Relaxed structures: LaAg2O4

One point defect at a time was put into LaAg2O4: O vacancy; Ag-on-La antisite. The perfect cell has 28 atoms. Its lattice was held, and the atoms relaxed.

LaAg2O4 (C2/c), relaxed in PBEsol:
{"group": "C2/c", "cell": {"a": 8.55, "b": 10.334, "c": 6.046, "beta": 135.0}, "sites": [["Ag", "4b", 0, 0.5, 0], ["Ag", "4d", 0.25, 0.25, 0.5], ["La", "4e", 0, 0.125, 0.75], ["O", "8f", 0.1484, 0.3221, 0.0991], ["O", "8f", 0.2008, 0.072, 0.3022]]}

A neutral O vacancy in LaAg2O4 (C2/c), 28-atom cell, relaxed in PBEsol:
27
Lattice="-0.0266 5.1672 -4.2751 0.0266 5.1672 4.2751 8.5503 0 -0.0533" pbc="T T T"
La 3.214 3.894 -3.207
O 0.886 4.476 -2.469
Ag 6.443 5.159 -2.256
Ag 0.041 2.614 -2.103
O 3.418 5.939 -1.732
O 6.922 3.354 -1.326
O 2.484 8.466 -1.306
La 5.335 1.367 -1.113
O 8.122 8.289 -1.071
O 3.993 3.411 -0.948
La 1.058 6.374 -0.945
O 3.017 0.682 -0.465
O 7.199 5.892 -0.472
Ag 4.298 5.2 -0.075
Ag 6.434 7.727 -0.117
Ag 0.062 0.118 0.059
Ag 2.019 2.463 0.076
O 5.633 9.57 0.279
O 1.153 4.328 0.57
O 4.727 7.033 0.763
La 7.385 3.951 1.095
O 5.972 1.854 1.226
O 1.744 6.958 1.32
O 5.078 4.488 1.652
Ag 4.24 2.626 2.057
Ag 2.097 5.114 2.185
O 7.724 5.994 2.511

A neutral Ag-on-La antisite in LaAg2O4 (C2/c), 28-atom cell, relaxed in PBEsol:
{"group": "C2", "cell": {"a": 8.55, "b": 10.334, "c": 8.55, "beta": 90.0}, "sites": [["Ag", "2a", 0, 0.7586, 0], ["Ag", "4c", 0.1228, 0.8734, 0.6265], ["Ag", "4c", 0.1252, 0.3751, 0.1273], ["Ag", "4c", 0.126, 0.6231, 0.3768], ["Ag", "4c", 0.128, 0.1275, 0.8746], ["La", "2b", 0, 0.2503, 0.5], ["La", "4c", 0.2494, 0.0006, 0.2404], ["O", "4c", 0.0265, 0.0519, 0.6778], ["O", "4c", 0.0322, 0.5501, 0.1791], ["O", "4c", 0.0738, 0.3039, 0.7763], ["O", "4c", 0.0738, 0.7974, 0.2775], ["O", "4c", 0.1767, 0.949, 0.9642], ["O", "4c", 0.1786, 0.4469, 0.4761], ["O", "4c", 0.2195, 0.1999, 0.0737], ["O", "4c", 0.2237, 0.6967, 0.575]]}
